Relaxed point defects in Ba2Bi2O5 (P21/c)

Each is one defect in a periodic cell, named by the atoms that it adds and removes. Nearby atoms may have rearranged, and its site needn't be the most stable one. Unless it was free, the lattice is the bulk crystal's, which may come from another functional.

One interstitial As atom (AsBa12Bi12O30, charge -3), loosely relaxed in r2SCAN:
55
Lattice="1.0892 7.5433 -6.0702 8.5047 0 -6.098 -6.3262 -7.5433 -6.0423" pbc="T T T"
O 3.209 -0.222 -17.992
O 2.702 -3.497 -14.98
Ba 5.276 3.157 -14.016
Bi 3.386 -0.967 -13.883
O 4.67 0.68 -13.768
Ba -0.239 -0.552 -13.511
Bi 1.545 -4.583 -13.354
O 0.178 -3.043 -13.187
O 4.584 -2.001 -12.488
O 2.159 -0.108 -12.152
O 4.559 4.909 -12.162
O -0.349 2.183 -12.146
O -0.088 -5.599 -11.831
Ba -2.877 0.596 -11.086
Ba 4.655 0.432 -10.951
O 4.134 -4.447 -10.89
Bi 2.877 -2.799 -10.795
O -0.503 -0.511 -10.672
Bi 3.015 4.217 -10.708
Ba -0.85 -3.17 -10.567
Bi 0.845 1.09 -10.531
Ba 6.545 4.264 -10.498
Bi 0.955 -6.669 -10.358
O 6.981 6.844 -10.319
O 4.378 2.737 -10.071
O 4.223 -1.919 -9.447
O -3.459 -1.673 -9.445
O 1.613 -3.83 -9.249
O 4.056 5.482 -9.218
O -0.869 2.187 -9.099
O -0.763 -5.755 -8.907
O 6.641 2.033 -8.687
O 1.717 3.921 -8.679
O 1.105 0.58 -8.374
Bi 2.404 6.302 -7.988
O -1.051 -3.015 -7.894
Ba -1.419 -0.435 -7.885
O -3.789 -7.006 -7.783
Ba -3.339 -4.34 -7.797
Bi 2.376 -1.071 -7.624
Ba 4.198 2.968 -7.557
Bi 0.252 -4.574 -7.495
Bi 0.355 2.74 -7.435
Ba 6.157 -0.603 -7.328
O -0.944 4.405 -7.223
O 3.776 0.398 -7.081
O 3.417 5.449 -6.306
O -1.584 1.76 -5.837
As 0.686 -0.985 -5.519
Bi 1.779 4.741 -4.793
O 3.084 3.092 -4.551
Ba 3.555 0.507 -4.507
Ba -1.95 -3.03 -4.439
Bi -0.387 1.087 -4.206
O -1.668 -0.497 -3.731

One interstitial As atom (AsBa12Bi12O30, charge -1), loosely relaxed in r2SCAN:
55
Lattice="1.0892 7.5433 -6.0702 8.5047 0 -6.098 -6.3262 -7.5433 -6.0423" pbc="T T T"
O 4.878 0.639 -14.049
O 0.142 -3.037 -13.762
Bi 3.5 -0.873 -13.805
Ba 5.099 3.231 -13.697
Bi 1.429 -4.653 -13.602
Ba -0.228 -0.496 -13.577
O 2.241 0.376 -12.494
O -2.796 -1.96 -12.365
O 4.631 -1.623 -12.205
O -0.091 2.102 -11.903
As 3.391 -4.655 -11.434
O -0.188 -0.711 -10.863
Bi 2.847 4.675 -10.762
O 4.199 3.103 -10.732
O 7.064 6.878 -10.706
Bi 1.072 -6.601 -10.551
Bi 2.649 -2.288 -10.605
Ba -2.585 0.291 -10.559
Ba 4.748 0.605 -10.624
Bi 1.053 0.948 -10.558
Ba -0.836 -3.229 -10.478
Ba 6.551 4.373 -10.523
O -3.38 -1.983 -9.351
O 3.973 5.703 -9.324
O 4.179 -1.852 -9.219
O 1.655 3.69 -9.117
O 1.643 -3.385 -8.95
O -0.748 -5.621 -8.93
O 6.654 1.737 -8.948
O -0.44 1.463 -8.837
Ba -3.226 -4.371 -7.958
O -3.672 -6.893 -7.834
Bi 2.404 6.623 -7.76
Bi 2.334 -0.866 -7.652
Ba 4.114 3.22 -7.721
O 3.727 0.684 -7.647
O -0.953 4.317 -7.602
O -0.989 -3.05 -7.546
Bi 0.364 -4.63 -7.438
Ba 6.069 -0.629 -7.421
Bi 0.431 2.772 -7.432
Ba -1.361 -0.576 -7.195
O 3.444 -1.927 -6.209
O 1.158 0.034 -5.993
O 1.145 7.356 -6.007
O 6.207 1.995 -5.942
O -1.236 1.964 -5.829
O 3.134 3.069 -4.871
Bi 1.783 4.663 -4.818
Ba 3.632 0.549 -4.709
O -1.389 -0.658 -4.417
Ba -1.991 -3.183 -4.348
Bi -0.103 0.995 -4.329
O -3.977 -4.748 -3.952
O 0.495 3.596 -3.3

One interstitial As atom (AsBa12Bi12O30, charge +1), loosely relaxed in r2SCAN:
55
Lattice="1.0892 7.5433 -6.0702 8.5047 0 -6.098 -6.3262 -7.5433 -6.0423" pbc="T T T"
O 2.686 -3.649 -15.169
Bi 3.478 -0.888 -13.972
O 4.863 0.648 -13.794
Ba 5.198 3.252 -13.715
O 0.141 -3.131 -13.592
Ba -0.366 -0.601 -13.446
O 4.353 -1.942 -12.319
O 2.237 0.035 -12.275
O -0.153 2.079 -11.915
Bi 2.607 -1.875 -10.889
Ba 4.802 0.702 -10.923
O 6.805 6.781 -10.884
Bi 2.815 4.719 -10.8
As 2.654 -4.573 -10.749
O -0.288 -0.671 -10.651
Ba -2.699 0.391 -10.675
O 4.174 3.156 -10.7
Bi 0.851 -6.88 -10.479
Ba -0.85 -3.302 -10.516
Ba 6.564 4.328 -10.473
Bi 0.92 1.051 -10.407
O 4.35 -4.578 -10.303
O 4.084 -1.559 -9.357
O 1.777 -3.981 -9.257
O -3.408 -1.848 -9.293
O 3.879 5.773 -9.309
O 1.562 3.601 -9.225
O 6.615 1.761 -9.014
O -0.608 1.643 -8.857
O -0.797 -5.897 -8.834
Ba -3.34 -4.335 -7.76
Ba 4.1 3.198 -7.841
O -0.905 -3.162 -7.724
Bi 2.332 -0.84 -7.715
O -0.955 4.419 -7.666
Bi 2.305 6.595 -7.661
Bi 7.775 2.805 -7.551
Ba 5.971 -0.561 -7.519
O 3.64 0.722 -7.454
O -3.836 -6.87 -7.427
Bi 0.301 -4.821 -7.42
Ba -1.297 -0.62 -7.438
Bi 0.405 2.871 -7.445
O 3.322 -2.039 -6.314
O 3.486 5.457 -6.325
O 1.059 0.044 -6.094
O 6.266 1.934 -5.883
O -1.266 2.03 -5.873
O 1.127 7.132 -5.814
Ba 3.492 0.546 -4.689
Bi 1.788 4.642 -4.727
O -1.435 -0.667 -4.617
O 3.139 3.066 -4.469
Bi -0.151 0.943 -4.437
Ba -2.009 -3.134 -4.339

One interstitial As atom (AsBa12Bi12O30, charge +3), loosely relaxed in r2SCAN:
55
Lattice="1.0892 7.5433 -6.0702 8.5047 0 -6.098 -6.3262 -7.5433 -6.0423" pbc="T T T"
O 3.176 -0.046 -18.029
O 4.85 0.668 -13.902
Ba 5.11 3.196 -13.876
Bi 3.551 -0.879 -13.746
Ba -0.573 -0.575 -13.669
Bi 1.373 -4.662 -13.443
O 4.739 -1.843 -12.321
O -0.111 1.957 -11.944
O 2.75 0.946 -11.396
O -0.641 -0.792 -11.042
As 2.888 2.698 -11.044
O 4.187 -4.445 -10.796
Bi 2.874 -2.875 -10.795
Ba -2.941 0.53 -10.721
Ba -0.961 -3.243 -10.529
Ba 5.133 0.271 -10.479
Ba 6.487 4.364 -10.46
O 6.983 6.858 -10.537
Bi 0.856 -6.595 -10.403
Bi 0.609 0.741 -10.357
O 4.466 2.791 -10.333
O 1.829 2.976 -9.618
O 3.636 6.157 -9.491
O 1.593 -3.768 -9.286
O 4.07 -1.94 -9.296
O 8.849 3.506 -9.28
O -3.783 -1.8 -9.226
O -1.007 -5.747 -9.006
O 6.994 1.428 -8.8
O -0.899 1.674 -8.847
Bi 2.502 -0.907 -7.977
Ba -3.388 -4.362 -7.759
O 3.893 0.597 -7.764
O 6.268 4.339 -7.779
Ba 3.917 3.209 -7.739
O -0.882 4.324 -7.685
Bi 2.142 6.699 -7.674
Bi 0.242 -4.771 -7.588
O -0.975 -3.107 -7.582
O -3.96 -6.826 -7.419
Bi 0.274 2.656 -7.391
Ba -1.371 -0.612 -7.284
Ba 6.116 -0.714 -7.232
O 3.278 -2.03 -6.326
O 3.187 5.457 -6.328
O 1.291 -0.02 -6.166
O 6.121 1.975 -5.897
O -1.093 2.004 -5.771
Bi 1.34 -1.897 -5.063
Ba 3.663 0.717 -4.884
Bi 1.584 4.697 -4.769
O 2.946 3.153 -4.629
O -0.823 -0.81 -4.479
Ba -1.925 -3.337 -4.443
Bi 0.095 1.192 -4.181

One interstitial As atom (AsBa12Bi12O30, charge +5), loosely relaxed in r2SCAN:
55
Lattice="1.0892 7.5433 -6.0702 8.5047 0 -6.098 -6.3262 -7.5433 -6.0423" pbc="T T T"
Bi 3.402 -0.893 -13.85
Ba 5.171 3.126 -13.725
O 0.129 -3.143 -13.633
Ba -0.354 -0.56 -13.583
O 4.822 0.58 -13.597
Bi 1.475 -4.682 -13.365
O 2.022 0.542 -12.672
O 4.249 -2.039 -12.291
O 9.562 7.525 -12.142
O -0.3 2.071 -11.935
Ba -2.82 0.603 -11.07
Ba 4.871 0.411 -10.884
Bi 2.739 -2.908 -10.696
O -0.401 -0.651 -10.695
O 4.453 2.942 -10.681
Bi 3.091 4.434 -10.676
O 3.964 -4.544 -10.585
Ba -0.829 -3.254 -10.605
Bi 0.991 -6.621 -10.494
Bi 0.885 0.987 -10.55
O 6.97 6.988 -10.508
Ba 6.645 4.461 -10.389
O -3.404 -1.88 -9.329
O 3.993 -1.826 -9.323
O 1.738 3.516 -9.334
O 3.973 5.685 -9.291
O 1.607 -3.658 -8.853
O 6.905 1.635 -8.874
O -0.648 1.8 -8.947
O -0.87 -5.383 -8.793
Ba -1.471 -0.508 -8.112
Bi 2.428 -1.073 -7.925
Bi 2.289 6.552 -7.851
O -3.878 -6.88 -7.782
Ba -3.298 -4.331 -7.83
Ba 4.104 3.045 -7.671
O -0.906 4.411 -7.632
Ba 6.121 -0.607 -7.399
O 3.702 0.495 -7.448
Bi 0.388 2.833 -7.428
Bi 0.417 -4.841 -7.281
O -0.795 -2.504 -6.579
O 3.382 5.539 -6.355
O 0.782 -0.162 -6.262
O 3.202 -2.159 -6.228
O 6.223 2.005 -5.92
O -1.075 2.208 -5.744
As 0.03 -1.479 -5.472
Bi 1.85 4.753 -4.851
O 3.071 3.074 -4.795
Ba 3.523 0.533 -4.73
O -1.15 -0.8 -4.428
Ba -2.225 -3.387 -4.27
Bi 0.065 1.503 -4.125
O 0.497 3.463 -3.221

One interstitial As atom (AsBa12Bi12O30, charge -2, atomic moments summing to 0.7 μB), loosely relaxed in r2SCAN:
55
Lattice="1.0892 7.5433 -6.0702 8.5047 0 -6.098 -6.3262 -7.5433 -6.0423" pbc="T T T"
O 2.686 -3.55 -14.995
Ba 5.264 3.157 -14.008
Bi 3.369 -0.955 -13.858
O 4.639 0.693 -13.746
Ba -0.227 -0.549 -13.497
Bi 1.504 -4.603 -13.375
O 0.153 -3.06 -13.206
O 7.526 4.375 -13.201
O 4.584 -1.986 -12.479
O 2.173 -0.123 -12.064
O -0.284 2.133 -12.124
Ba -2.862 0.61 -11.045
O 4.156 -4.443 -10.924
Ba 4.693 0.435 -10.929
Bi 2.895 -2.8 -10.822
O -0.507 -0.525 -10.656
Bi 3.021 4.393 -10.667
Ba -0.834 -3.188 -10.566
Bi 0.861 1.055 -10.504
Ba 6.556 4.273 -10.527
Bi 0.978 -6.667 -10.402
O 7.03 6.836 -10.369
O 4.236 2.782 -10.178
O 4.243 -1.929 -9.46
O -3.521 -1.662 -9.417
O 1.633 -3.827 -9.25
O 4.075 5.574 -9.22
O -0.901 2.201 -9.064
O -0.665 -5.795 -8.908
O 6.595 2.032 -8.752
O 1.667 3.956 -8.725
O 1.021 0.52 -8.284
O -1.057 -3.061 -7.883
Ba -1.476 -0.471 -7.924
Bi 2.375 6.393 -7.877
Ba -3.346 -4.349 -7.772
O -3.759 -6.982 -7.719
Bi 2.439 -1.093 -7.716
Ba 4.161 2.99 -7.591
Bi 0.297 -4.577 -7.491
Bi 0.347 2.75 -7.429
Ba 6.134 -0.645 -7.328
O 3.772 0.422 -7.132
O 3.404 5.442 -6.286
O 3.467 -2.568 -6.103
O 1.075 7.339 -5.978
O -1.526 1.72 -5.775
O 6.209 1.92 -5.811
As 0.685 -0.921 -5.68
Bi 1.763 4.707 -4.765
Ba -1.941 -3.068 -4.473
Ba 3.596 0.508 -4.534
O 3.094 3.086 -4.524
Bi -0.383 1.069 -4.122
O -1.601 -0.564 -3.711

One interstitial As atom (AsBa12Bi12O30, atomic moments summing to 0.6 μB), loosely relaxed in r2SCAN:
55
Lattice="1.0892 7.5433 -6.0702 8.5047 0 -6.098 -6.3262 -7.5433 -6.0423" pbc="T T T"
Bi 3.491 -0.862 -13.864
O 0.138 -3.073 -13.77
O 4.894 0.654 -13.828
Ba 5.136 3.269 -13.778
Ba -0.232 -0.522 -13.58
O -2.839 -2.052 -12.362
O 2.243 0.295 -12.425
O 4.478 -1.853 -12.272
O -0.064 2.141 -11.916
As 3.173 -4.663 -11.264
O -0.178 -0.699 -10.821
Ba 4.792 0.643 -10.845
Bi 2.866 4.723 -10.764
Bi 2.667 -2.155 -10.66
Ba -2.569 0.282 -10.657
O 4.2 3.134 -10.661
O 6.981 6.852 -10.695
Bi 1.054 0.986 -10.554
Ba 6.567 4.353 -10.562
Bi 0.984 -6.705 -10.498
Ba -0.8 -3.271 -10.501
O -3.414 -1.889 -9.31
O 4.209 -1.771 -9.273
O 3.962 5.803 -9.329
O 1.7 -3.523 -9.073
O 1.655 3.763 -9.1
O 6.651 1.699 -9.007
O -0.684 -5.713 -8.914
O -0.467 1.558 -8.86
Ba -3.258 -4.335 -7.838
Ba 4.11 3.223 -7.797
O -0.958 -3.073 -7.662
Bi 2.361 -0.851 -7.661
Bi 2.376 6.638 -7.702
Bi 7.757 2.858 -7.622
O -0.938 4.357 -7.604
O -3.697 -6.879 -7.495
Bi 0.402 -4.634 -7.461
Ba 6.048 -0.595 -7.456
O 3.714 0.704 -7.512
Bi 0.445 2.815 -7.433
Ba -1.291 -0.575 -7.328
O 3.44 -1.977 -6.248
O 1.15 0.013 -6.037
O -1.217 1.984 -5.858
O 6.262 1.97 -5.913
O 1.128 7.257 -5.925
Bi 1.805 4.655 -4.774
Ba 3.599 0.569 -4.72
O -1.393 -0.661 -4.562
O 3.164 3.081 -4.623
Bi -0.109 0.964 -4.38
Ba -1.889 -3.148 -4.319
O -3.93 -4.703 -4.126
O 0.5 3.636 -3.219

One interstitial As atom (AsBa12Bi12O30, charge +2, atomic moments summing to 0.7 μB), loosely relaxed in r2SCAN:
55
Lattice="1.0892 7.5433 -6.0702 8.5047 0 -6.098 -6.3262 -7.5433 -6.0423" pbc="T T T"
Bi 3.405 -0.893 -13.777
Ba 5.188 3.208 -13.79
O 4.728 0.69 -13.743
Bi 1.397 -4.342 -13.526
Ba -0.397 -0.506 -13.421
O 4.553 -1.892 -12.312
O 2.165 0.113 -12.181
O -5.069 0.103 -12.037
O -0.151 -5.365 -11.918
O -0.054 2.152 -11.844
Bi 2.854 4.601 -10.958
Ba 4.647 0.53 -10.802
O 6.95 6.992 -10.815
O 4.244 -4.429 -10.695
Bi 2.892 -2.864 -10.713
O -0.411 -0.644 -10.71
O 4.256 3.115 -10.682
Ba 6.613 4.424 -10.612
Bi 0.949 0.899 -10.482
Bi 0.8 -6.484 -10.404
Ba -0.893 -3.181 -10.399
Ba -2.747 0.568 -10.432
O -3.221 -4.515 -10.309
O 3.59 5.871 -9.388
O 1.654 -3.904 -9.173
O -3.436 -1.805 -9.234
O 4.009 -1.824 -9.242
O 8.943 3.742 -9.223
O 1.742 3.723 -8.986
O -0.707 -5.815 -8.839
O -0.738 1.707 -8.814
O 6.762 1.817 -8.831
O 6.303 4.627 -7.968
Ba 4.249 3.006 -7.887
Bi 2.017 5.615 -7.918
Bi 2.26 -0.941 -7.748
Ba -3.213 -4.181 -7.566
O -0.843 -3.094 -7.604
O 3.655 0.565 -7.552
Ba 6.031 -0.559 -7.479
Bi 0.435 -4.724 -7.418
O -0.843 4.393 -7.447
Ba -1.422 -0.63 -7.253
Bi 0.3 2.623 -7.254
O -3.714 -6.758 -7.077
O 3.416 5.121 -6.439
O 3.296 -2.062 -6.254
O 1.015 0.025 -6.155
O -1.342 1.947 -5.829
Ba 3.443 0.553 -4.767
Bi 1.827 4.603 -4.617
O -1.455 -0.679 -4.3
Bi -0.203 0.983 -4.28
Ba -1.937 -3.24 -4.212
As 0.909 0.848 -1.338

One interstitial As atom (AsBa12Bi12O30, charge +4, atomic moments summing to 0.8 μB), loosely relaxed in r2SCAN:
55
Lattice="1.0892 7.5433 -6.0702 8.5047 0 -6.098 -6.3262 -7.5433 -6.0423" pbc="T T T"
O 3.172 -0.072 -18.025
Ba 5.144 3.188 -13.853
O 4.862 0.64 -13.786
Bi 3.502 -0.867 -13.747
Ba -0.569 -0.561 -13.665
Bi 1.356 -4.666 -13.444
O 4.562 -1.928 -12.267
O -0.096 1.935 -11.969
O 2.746 0.902 -11.466
As 2.874 2.627 -11.145
O -0.671 -0.786 -11.014
Bi 2.902 -2.879 -10.772
O 4.179 -4.466 -10.723
Ba -2.958 0.514 -10.713
Ba -0.971 -3.245 -10.56
Ba 5.151 0.263 -10.503
O 4.467 2.821 -10.535
Ba 6.514 4.395 -10.462
O 6.992 6.884 -10.497
Bi 0.89 -6.593 -10.404
Bi 0.596 0.724 -10.35
O 1.843 2.986 -9.765
O 3.632 6.147 -9.493
O 4.091 -1.939 -9.287
O 1.548 -3.77 -9.153
O -3.805 -1.783 -9.203
O -0.941 -5.726 -8.958
O -0.866 1.674 -8.85
O 6.976 1.431 -8.817
Bi 2.521 -0.895 -7.982
Ba -3.431 -4.369 -7.757
O 3.895 0.634 -7.814
Ba 3.91 3.237 -7.83
O 6.256 4.338 -7.783
O -0.867 4.32 -7.668
Bi 2.139 6.684 -7.669
Bi 0.217 -4.675 -7.562
O -1.05 -3.079 -7.52
O -3.964 -6.841 -7.406
Bi 0.287 2.657 -7.365
Ba -1.353 -0.586 -7.289
Ba 6.108 -0.709 -7.229
O 3.317 -1.995 -6.33
O 3.188 5.428 -6.331
O 1.319 -0.011 -6.161
O 6.131 1.973 -5.887
O -1.057 2.006 -5.777
Bi 1.362 -1.886 -5.08
Ba 3.682 0.734 -4.895
Bi 1.594 4.698 -4.759
O 2.954 3.154 -4.584
O -0.791 -0.83 -4.499
Ba -1.917 -3.348 -4.433
Bi 0.113 1.202 -4.156
O 0.338 3.484 -3.19
